Relaxed crystal structures

Ta3TeI7 (P63mc), relaxed in HSE06+D3:
{"group": "P6_3mc", "cell": {"a": 7.49, "c": 13.488}, "sites": [["Ta", "6c", 0.1316, 0.8684, 0], ["Te", "2a", 0, 0, 0.1539], ["I", "2b", "1/3", "2/3", 0.8936], ["I", "6c", 0.171, 0.829, 0.365], ["I", "6c", 0.4976, 0.5024, 0.6136]]}

Ta3SeI7 (P63mc), relaxed in HSE06+D3:
{"group": "P6_3mc", "cell": {"a": 7.455, "c": 13.199}, "sites": [["Ta", "6c", 0.1304, 0.8696, 0], ["Se", "2a", 0, 0, 0.1419], ["I", "2b", "1/3", "2/3", 0.8929], ["I", "6c", 0.1704, 0.8296, 0.3611], ["I", "6c", 0.4965, 0.5035, 0.6164]]}

Ta3SI4Cl3 (P3m1), relaxed in HSE06+D3:
{"group": "P3m1", "cell": {"a": 7.257, "c": 6.236}, "sites": [["Ta", "3d", 0.1292, 0.8708, 0], ["S", "1a", 0, 0, 0.2803], ["I", "1b", "1/3", "2/3", 0.762], ["I", "3d", 0.5041, 0.4959, 0.2483], ["Cl", "3d", 0.8399, 0.1601, 0.7529]]}

Ta2NbTeI7 (Cm), relaxed in HSE06+D3:
{"group": "Cm", "cell": {"a": 12.986, "b": 7.496, "c": 13.465, "beta": 90.06}, "sites": [["Ta", "2a", 0, 0, 0], ["Ta", "2a", 0.2634, 0, 0.5002], ["Ta", "4b", 0.0662, 0.1972, 0.5002], ["Nb", "4b", 0.1985, 0.1985, 0.0009], ["Te", "2a", 0.132, 0, 0.8476], ["Te", "2a", 0.1318, 0, 0.346], ["I", "2a", 0.3027, 0, 0.1359], ["I", "2a", 0.4653, 0, 0.6068], ["I", "2a", 0.6304, 0, 0.8853], ["I", "2a", 0.6342, 0, 0.3865], ["I", "2a", 0.7992, 0, 0.1079], ["I", "2a", 0.9611, 0, 0.6354], ["I", "4b", 0.0455, 0.2561, 0.1348], ["I", "4b", 0.2175, 0.2563, 0.6355], ["I", "4b", 0.3805, 0.2538, 0.3868], ["I", "4b", 0.3841, 0.2465, 0.8863]]}

Ta3TeI6Br (P3m1), relaxed in HSE06+D3:
{"group": "P3m1", "cell": {"a": 7.426, "c": 6.744}, "sites": [["Ta", "3d", 0.1328, 0.8672, 0], ["Te", "1a", 0, 0, 0.3066], ["I", "3d", 0.502, 0.498, 0.2287], ["I", "3d", 0.8285, 0.1715, 0.7284], ["Br", "1b", "1/3", "2/3", 0.81]]}

Ta3TeI6Br (Cm), relaxed in HSE06+D3:
{"group": "Cm", "cell": {"a": 12.924, "b": 7.442, "c": 6.687, "beta": 88.99}, "sites": [["Ta", "2a", 0.1315, 0, 0], ["Ta", "4b", 0.934, 0.1966, -0.0016], ["Te", "2a", -0.0036, 0, 0.3108], ["I", "2a", 0.5004, 0, 0.2245], ["I", "4b", 0.7477, 0.2468, 0.229], ["Br", "2a", 0.837, 0, 0.7524], ["I", "4b", 0.0887, 0.2579, 0.7267], ["I", "2a", 0.3343, 0, 0.7802]]}

Ta3TeI4Br3 (P3m1), relaxed in HSE06+D3:
{"group": "P3m1", "cell": {"a": 7.368, "c": 6.572}, "sites": [["Ta", "3d", 0.1312, 0.8688, 0], ["Te", "1a", 0, 0, 0.319], ["I", "1b", "1/3", "2/3", 0.7717], ["I", "3d", 0.5025, 0.4975, 0.2336], ["Br", "3d", 0.8331, 0.1669, 0.7494]]}

Ta3TeI4Br3 (P3m1), no spin, relaxed in HSE06+D3:
{"group": "P3m1", "cell": {"a": 7.314, "c": 6.662}, "sites": [["Ta", "3d", 0.1347, 0.8653, 0], ["Te", "1a", 0, 0, 0.3112], ["I", "1b", "1/3", "2/3", 0.7719], ["Br", "3d", 0.499, 0.501, 0.206], ["I", "3d", 0.8281, 0.1719, 0.7251]]}
